Relaxed structures: Fm-3m LaTe(100) on P4132 Nb3Al2C(100)

5 cells of LaTe(100) on 2 of Nb3Al2C(100), with [031] along [011]; the film is strained by −2.1% and −2.1% in the plane and +0.7% along its normal. The learned potential PET-MAD placed the film on the substrate, for up to three pairs of terminations. DFT then relaxed up to 6 Å on each side of the interface, with the rest of the substrate held and the rest of the film rigid, and the same atoms of each slab alone.

The interface (28 Al, 14 C, 20 La, 42 Nb and 20 Te atoms), relaxed in r2SCAN+rVV10:
124
Lattice="7.0812 7.0812 0 -7.0812 7.0812 0 0 0 38.4" pbc="T T F"
Al -4.86 9.173 7.03
Al 2.221 9.173 7.03
Nb -0.238 0.921 7.254
Nb -0.238 8.002 7.254
Nb 0.284 4.331 7.782
Al -2.228 5.972 7.839
Al 4.853 5.972 7.839
Nb 0.283 11.413 7.782
C -0.903 2.674 8.222
C -0.903 9.755 8.222
Nb -5.025 6.737 8.468
Nb 2.056 6.737 8.468
Al -4.041 4.046 8.606
Al 3.04 4.046 8.606
Nb -2.639 8.597 8.868
Nb 4.442 8.597 8.868
Nb 0.87 2.095 9.561
Nb 0.87 9.177 9.561
Al -0.485 6.569 9.659
Al -0.485 13.65 9.659
Nb -1.438 3.858 10.053
C -4.421 7.979 10.081
C 2.661 7.979 10.081
Nb -1.438 10.939 10.053
Al 1.28 4.802 10.449
Al 1.28 11.883 10.449
Nb -3.22 6.193 10.633
Nb 3.861 6.193 10.633
Nb -3.845 9.734 11.274
Nb 3.236 9.734 11.274
Al -1.275 8.349 11.445
Al 5.806 8.349 11.445
C -2.651 4.428 11.831
Nb -5.623 7.383 11.847
Nb 1.458 7.383 11.847
C -2.651 11.509 11.831
Al 0.497 3.045 12.24
Al 0.497 10.127 12.24
Nb -0.885 5.627 12.406
Nb -0.885 12.709 12.406
Nb -4.426 4.994 13.039
Nb 2.655 4.994 13.039
Al -3.042 7.58 13.221
Al 4.039 7.58 13.221
Nb -2.107 3.226 13.627
C -6.181 6.196 13.623
C 0.882 6.178 13.616
Nb -2.074 10.314 13.612
Al -4.814 9.339 13.995
Al 2.26 9.341 14.021
Nb -0.323 0.863 14.167
Nb -0.303 7.963 14.183
Nb 0.293 4.405 14.796
Nb 0.341 11.513 14.829
Al -2.294 5.802 15.014
Al 4.82 5.808 14.99
C -0.912 2.605 15.379
Nb -4.981 6.74 15.434
Nb 2.059 6.729 15.417
C -0.841 9.716 15.403
Al 3.041 4.037 15.729
Al 3.001 11.099 15.803
Nb -2.63 8.542 15.943
Nb 4.356 8.507 15.948
Nb 0.877 2.08 16.568
Al -0.511 6.558 16.741
Nb 0.913 9.172 16.686
Al -0.455 13.613 16.741
Nb -1.593 3.851 17.031
Nb -1.416 10.918 17.075
C 2.65 7.903 17.224
C -4.369 8.022 17.158
Al 1.204 4.616 17.51
Al 1.35 11.834 17.71
Nb 3.888 6.088 17.755
Nb -3.145 6.293 17.88
Nb -3.715 9.815 18.236
Al -1.225 1.288 18.353
Nb 3.378 9.469 18.544
Al -1.121 8.422 18.551
Nb 1.462 6.969 18.7
Nb -5.637 7.419 18.699
C -2.926 4.386 18.756
C 4.366 4.448 18.9
La -0.606 3.798 20.196
La 5.033 6.453 20.747
La -4.542 5.102 20.772
La -3.302 9.432 21.168
Te 2.071 5.254 21.354
La 0.915 8.212 21.418
Te 0.862 0.905 21.461
Te 3.872 9.38 21.52
Te -0.442 10.967 21.542
Te -1.855 6.564 21.6
La 0.862 0.971 24.649
Te -4.789 5.23 24.627
La 2.26 5.239 24.619
Te 5.101 6.644 24.603
Te -3.388 9.486 24.605
Te -0.544 3.806 24.685
La -1.959 6.641 24.718
Te 0.874 8.073 24.723
La 3.708 9.486 24.696
La -0.544 10.911 24.704
Te 0.865 0.974 27.856
Te 2.281 5.223 27.856
Te -1.968 6.639 27.856
Te 3.697 9.472 27.856
Te -0.551 10.888 27.856
La -0.553 3.807 28.048
La -4.802 5.223 28.048
La 5.112 6.64 28.048
La 0.863 8.056 28.048
La -3.386 9.472 28.048
La 0.866 0.976 30.952
La 2.282 5.225 30.952
La -1.966 6.641 30.952
La 3.699 9.474 30.952
La -0.55 10.89 30.952
Te -0.55 3.807 31.407
Te -4.799 5.224 31.407
Te 5.115 6.64 31.407
Te 0.866 8.056 31.407
Te -3.382 9.472 31.407

The strained slab of Fm-3m LaTe(100) alone (20 La and 20 Te atoms), relaxed in r2SCAN+rVV10:
40
Lattice="7.0812 7.0812 0 -7.0812 7.0812 0 0 0 24" pbc="T T F"
Te 0.885 0.98 6.852
Te 2.302 5.229 6.852
Te -1.947 6.645 6.852
Te 3.718 9.478 6.852
Te -0.531 10.894 6.852
La -0.531 3.813 7.354
La -4.779 5.229 7.354
La 5.134 6.645 7.354
La 0.886 8.062 7.354
La -3.363 9.478 7.354
La 0.885 0.981 10.187
La 2.301 5.229 10.187
La -1.948 6.646 10.187
La 3.717 9.478 10.187
La -0.532 10.894 10.187
Te -0.532 3.813 10.503
Te -4.78 5.229 10.503
Te 5.133 6.646 10.503
Te 0.884 8.062 10.503
Te -3.364 9.478 10.503
Te 0.885 0.981 13.537
Te 2.301 5.229 13.537
Te -1.948 6.646 13.537
Te 3.718 9.478 13.537
Te -0.531 10.894 13.537
La -0.533 3.813 13.728
La -4.782 5.23 13.728
La 5.132 6.646 13.728
La 0.883 8.062 13.728
La -3.366 9.478 13.728
La 0.886 0.983 16.632
La 2.303 5.231 16.632
La -1.946 6.647 16.632
La 3.719 9.48 16.632
La -0.53 10.896 16.632
Te -0.53 3.814 17.088
Te -4.779 5.23 17.088
Te 5.135 6.646 17.088
Te 0.886 8.062 17.088
Te -3.362 9.479 17.088

The interface (28 Al, 14 C, 20 La, 42 Nb and 20 Te atoms), relaxed in r2SCAN+rVV10:
124
Lattice="7.0812 7.0812 0 -7.0812 7.0812 0 0 0 38.4" pbc="T T F"
Nb -3.674 9.784 7.378
Nb 3.408 9.784 7.378
Al -1.211 1.227 7.473
Al -1.211 8.309 7.473
C -2.685 4.335 7.873
C -2.685 11.416 7.873
Al 0.618 3.098 8.126
Nb -5.634 7.479 8.056
Nb 1.447 7.479 8.056
Al 0.618 10.18 8.126
Nb -1.05 5.552 8.375
Nb -1.05 12.633 8.375
Nb -4.407 5.018 9.015
Nb 2.674 5.018 9.015
Al -3.059 7.577 9.18
Al 4.022 7.577 9.18
C 0.828 6.151 9.512
C 0.828 13.232 9.512
Nb -2.078 3.198 9.664
Nb -2.078 10.279 9.664
Al 2.272 2.285 9.992
Al 2.272 9.366 9.992
Nb -0.31 0.871 10.183
Nb -0.31 7.952 10.183
Nb 0.309 4.458 10.768
Nb 0.309 11.539 10.768
Al -2.277 5.825 10.958
Al 4.804 5.825 10.958
Nb -5.009 6.78 11.343
Nb 2.072 6.78 11.343
C -0.851 2.649 11.37
C -0.85 9.731 11.37
Al -4.047 4.059 11.741
Al 3.035 4.059 11.741
Nb -2.651 8.54 11.956
Nb 4.43 8.54 11.956
Nb 0.885 2.087 12.559
Nb 0.885 9.168 12.559
Al -0.498 6.583 12.74
Al 6.583 6.583 12.74
Nb -1.454 3.857 13.127
C -4.426 7.966 13.127
C 2.655 7.966 13.127
Nb -1.454 10.938 13.127
Al 1.272 4.813 13.514
Al 1.272 11.894 13.514
Nb -3.218 6.215 13.688
Nb 3.863 6.201 13.674
Nb -3.834 9.744 14.328
Nb 3.219 9.758 14.328
Al -1.266 1.268 14.519
Al -1.252 8.366 14.542
C -2.663 4.469 14.902
Nb -5.629 7.411 14.892
Nb 1.46 7.42 14.926
C -2.639 11.519 14.908
Al 0.506 3.032 15.275
Al 0.517 10.138 15.344
Nb -0.864 5.636 15.489
Nb -0.852 12.696 15.491
Nb 2.636 5.007 16.033
Nb -4.452 5.037 16.056
Al -3.01 7.574 16.313
Al 4.037 7.581 16.25
Nb -2.122 3.235 16.618
C -6.207 6.218 16.733
C 0.834 6.172 16.721
Nb -2.109 10.318 16.697
Al -4.842 9.295 17.035
Al 2.255 9.344 17.136
Nb -0.312 0.917 17.282
Nb -0.266 8.004 17.325
Nb 0.246 4.269 17.785
Nb 0.247 11.473 17.919
Al 4.872 5.894 18.037
Al -2.115 5.933 18.189
Nb 2.167 6.713 18.284
Nb -5.036 6.695 18.437
C -0.979 2.668 18.473
Al 2.939 4.058 18.628
Al -3.939 4.154 18.617
C -0.976 9.8 18.628
Nb -2.669 8.606 18.923
Nb 4.359 8.596 18.873
La 1.375 9.287 20.302
La -0.482 1.041 20.799
Te 0.712 12.362 20.817
La 0.443 5.029 20.875
La -2.074 11.085 20.856
Te 3.267 6.814 21.097
Te -4.72 9.331 21.083
Te -2.511 3.374 21.252
La -3.569 6.277 21.378
Te -1.055 7.904 21.388
La 0.566 12.191 24.233
La 2.006 2.238 24.298
Te 0.558 5.07 24.31
La 3.358 6.548 24.324
Te 6.231 7.912 24.315
Te 1.928 9.354 24.346
Te -2.268 10.793 24.326
La -2.284 3.643 24.398
Te -3.704 6.482 24.548
La -0.885 7.911 24.465
Te 1.965 2.258 27.545
Te -2.284 3.675 27.545
Te 3.381 6.507 27.545
Te -0.868 7.923 27.545
Te 0.548 12.172 27.545
La 0.546 5.091 27.736
La -3.702 6.507 27.736
La 6.212 7.924 27.736
La 1.963 9.34 27.736
La -2.286 10.756 27.736
La 1.966 2.26 30.64
La -2.283 3.676 30.64
La 3.382 6.509 30.64
La -0.866 7.925 30.64
La 0.55 12.174 30.64
Te 0.55 5.091 31.096
Te -3.699 6.508 31.096
Te 6.215 7.924 31.096
Te 1.966 9.34 31.096
Te -2.283 10.756 31.096

The interface (28 Al, 14 C, 20 La, 42 Nb and 20 Te atoms), relaxed in r2SCAN+rVV10:
124
Lattice="7.0812 7.0812 0 -7.0812 7.0812 0 0 0 38.4" pbc="T T F"
C -2.552 4.5 7.252
Nb -5.492 7.45 7.276
Nb 1.589 7.45 7.276
C -2.552 11.582 7.252
Al 0.4 2.97 7.414
Al 0.4 10.052 7.414
Nb -0.827 5.526 7.526
Nb -0.827 12.607 7.526
Nb -4.379 4.99 8.058
Nb 2.702 4.99 8.058
Al -2.957 7.614 8.32
Al 4.124 7.614 8.32
C -6.181 6.184 8.721
C 0.901 6.184 8.721
Nb -2.094 3.253 8.887
Nb -2.094 10.335 8.887
Al 2.28 2.288 9.182
Al 2.28 9.369 9.182
Nb -0.319 0.88 9.319
Nb -0.319 7.962 9.319
Nb 0.309 4.469 9.932
Nb 0.309 11.55 9.932
Al -2.279 5.838 10.135
Al 4.802 5.838 10.135
Nb -4.982 6.764 10.525
Nb 2.099 6.764 10.525
C -0.85 2.65 10.559
C -0.85 9.731 10.559
Al -4.04 4.067 10.915
Al 3.041 4.067 10.915
Nb -2.655 8.532 11.125
Nb 4.426 8.532 11.125
Nb 0.891 2.083 11.741
Nb 0.891 9.165 11.741
Al -0.497 6.584 11.913
Al 6.585 6.584 11.913
Nb -1.454 3.857 12.3
C -4.426 7.966 12.3
C 2.655 7.966 12.3
Nb -1.454 10.938 12.3
Al 1.272 4.813 12.687
Al 1.272 11.894 12.687
Nb -3.224 6.196 12.868
Nb 3.857 6.196 12.868
Nb -3.862 9.747 13.511
Nb 3.22 9.741 13.515
Al -1.277 8.349 13.681
Al 5.801 8.349 13.671
C -2.651 4.428 14.089
Nb -5.615 7.39 14.065
Nb 1.466 7.398 14.077
C -2.66 11.496 14.104
Al 0.494 3.041 14.458
Al 0.494 10.114 14.472
Nb -0.882 5.61 14.647
Nb -0.899 12.696 14.631
Nb -4.438 4.968 15.294
Nb 2.616 4.995 15.272
Al -3.04 7.575 15.456
Al 4.037 7.583 15.466
C 0.851 13.252 15.834
Nb -2.108 3.195 15.867
C 0.845 6.223 15.886
Nb -2.127 10.3 15.911
Nb -0.332 0.892 16.322
Al 2.253 2.265 16.258
Al 2.27 9.354 16.283
Nb -0.349 8.019 16.376
Nb 0.253 4.361 17.038
Nb 0.255 11.438 17.024
Al 4.8 5.824 17.24
Al -2.361 5.765 17.265
Nb -4.977 6.793 17.44
Nb 2.12 6.818 17.491
C -0.917 2.649 17.651
C -0.969 9.753 17.787
Al 2.895 4.079 17.999
Nb -2.736 8.542 18.143
Nb 4.591 8.521 18.244
Al 2.828 11.033 18.177
Nb 0.869 2.029 18.69
Al -0.427 6.518 18.747
Nb 0.825 8.95 18.714
Al -0.293 13.674 18.776
La -1.493 11 20.075
La 1.449 5.211 20.772
La -2.816 6.363 20.806
Te -4.184 9.283 20.96
Te -1.273 3.566 21.13
Te 4.254 6.579 21.344
La 2.87 9.414 21.297
Te -0.055 8.16 21.402
Te 1.359 12.103 21.455
La 0.036 0.729 21.562
La -1.382 3.67 24.411
Te 1.445 5.083 24.412
Te -2.825 6.499 24.424
La -4.221 9.338 24.436
La 4.28 6.494 24.544
La 0.015 7.913 24.526
Te -1.409 10.741 24.524
Te 2.86 9.328 24.601
La 1.421 12.154 24.575
Te 0.029 0.852 24.722
Te -1.402 3.67 27.711
Te 4.263 6.502 27.711
Te 0.014 7.919 27.711
Te -4.235 9.335 27.711
Te 1.43 12.167 27.711
La 0.012 0.838 27.902
La 1.428 5.086 27.902
La -2.821 6.503 27.902
La 2.844 9.335 27.902
La -1.404 10.751 27.902
La -1.401 3.672 30.807
La 4.264 6.504 30.807
La 0.015 7.921 30.807
La -4.234 9.337 30.807
La 1.431 12.169 30.807
Te 0.015 0.838 31.262
Te 1.432 5.087 31.262
Te -2.817 6.503 31.262
Te 2.848 9.335 31.262
Te -1.401 10.752 31.262
